Relaxed structures from a DFT study of the ligand transfer F* + AlCl2(CH3) → Cl* + AlFCl(CH3), which hands Cl to a top Hf atom (originally bonded to 5 F and 1 O) on amorphous HfO2 with 6.7 F per nm²

They can include metastable forms and reference structures, such as a clean host or a free molecule. Learned potentials proposed many of the starting structures, and made any amorphous part.

A slab (AlCCl2F8H9Hf28O55), relaxed in r2SCAN+rVV10 with the first 49 atoms held:
104
Lattice="11.0452 0 0 -0.3012 10.8186 0 0 0 32.5" pbc="T T F"
H 3.936 6.808 6
O 4.147 7.473 6.655
H 0.503 1.544 7.021
H 2.618 3.776 7.005
O 1.034 0.885 7.479
O 1.971 3.436 7.627
H 6.892 8.544 7.691
O 1.544 9.102 7.869
O 9.528 8.735 8.066
Hf 3.057 7.979 8.209
H 4.377 10.627 8.22
O 2.018 6.307 8.3
O 4.565 9.685 8.312
O 6.901 8.257 8.61
Hf -0.088 9.996 8.559
O 10.165 4.413 8.75
Hf 2.333 1.742 8.914
O 4.261 1.958 8.916
Hf 1.026 4.792 8.981
H 6.879 6.044 8.958
O 9.872 0.572 9.287
O 6.962 5.309 9.578
O 7.571 2.533 9.751
Hf 8.725 8.243 9.782
O 1.72 0.124 9.932
Hf 5.617 9.168 10.042
O 1.548 3.061 10.13
Hf 8.717 4.309 10.109
O 3.958 7.954 10.117
Hf 5.618 2.347 10.356
O 9.403 6.454 10.389
O 10.53 9.066 10.431
O 5.564 0.263 10.567
Hf 8.797 1.012 10.78
O 7.66 9.826 10.836
O 0.983 5.385 10.872
O 5.046 4.194 10.951
O 6.887 7.56 10.973
O 9.74 2.813 11.216
Hf 6.206 5.764 11.69
O 1.466 8.172 11.661
Hf 0.733 10.249 11.7
Hf -0.152 6.857 11.828
Hf 0.517 3.438 11.92
O 7.726 4.499 11.956
O 4.279 2.079 12.061
O 6.846 1.814 12.203
Hf 3.387 7.977 12.179
O 5.192 9.052 12.168
O 9.99 0.191 12.246
O 1.022 1.505 12.362
O 4.181 6.152 12.352
O 10.279 5.028 12.601
O 2.823 10.202 12.624
Hf 5.13 0.313 12.691
Hf 7.371 8.717 12.74
Hf 4.02 3.983 12.772
O 9.4 8.128 12.777
O 2.039 4.159 13.197
O 6.888 6.836 13.368
Hf 7.406 3.185 13.592
O 5.775 4.378 13.599
O 6.625 10.445 13.563
O 0.438 9.887 13.703
O 0.37 6.841 13.909
Hf 10.787 1.072 13.994
O -0.015 3.145 14.249
O 2.929 8.077 14.218
O 8.85 1.79 14.271
O 3.795 2.877 14.538
Hf 10.255 5.123 14.586
O 4.377 0.269 14.73
Hf 10.117 8.592 14.738
Hf 2.219 10.083 14.722
O 8.269 4.739 14.778
O 7.885 8.688 14.888
O 1.583 1.158 15.08
O 6.5 1.943 15.111
Hf 1.912 3.363 15.146
Hf 7.918 0.202 15.179
Hf 7.46 6.623 15.249
O 9.599 10.515 15.314
Hf 1.847 6.849 15.399
O 3.275 5.272 15.537
F 5.402 7.098 15.53
O 9.462 6.815 15.595
O 0.794 5.032 15.839
O 0.859 8.583 15.837
Hf 4.727 1.883 15.928
F 5.229 3.793 16.746
F 3.022 9.791 16.689
F 2.858 2.689 16.859
Hf 4.58 5.753 16.934
F 7.254 0.023 16.97
F 6.743 5.784 17
F 2.977 7.191 17.128
Cl 4.769 0.868 18.341
Cl 5.432 8.256 18.27
Al 3.679 9.554 18.288
F 4.031 5.289 18.686
H 1.477 9.849 19.496
H 2.103 8.213 19.731
C 2.384 9.267 19.675
H 2.772 9.556 20.654
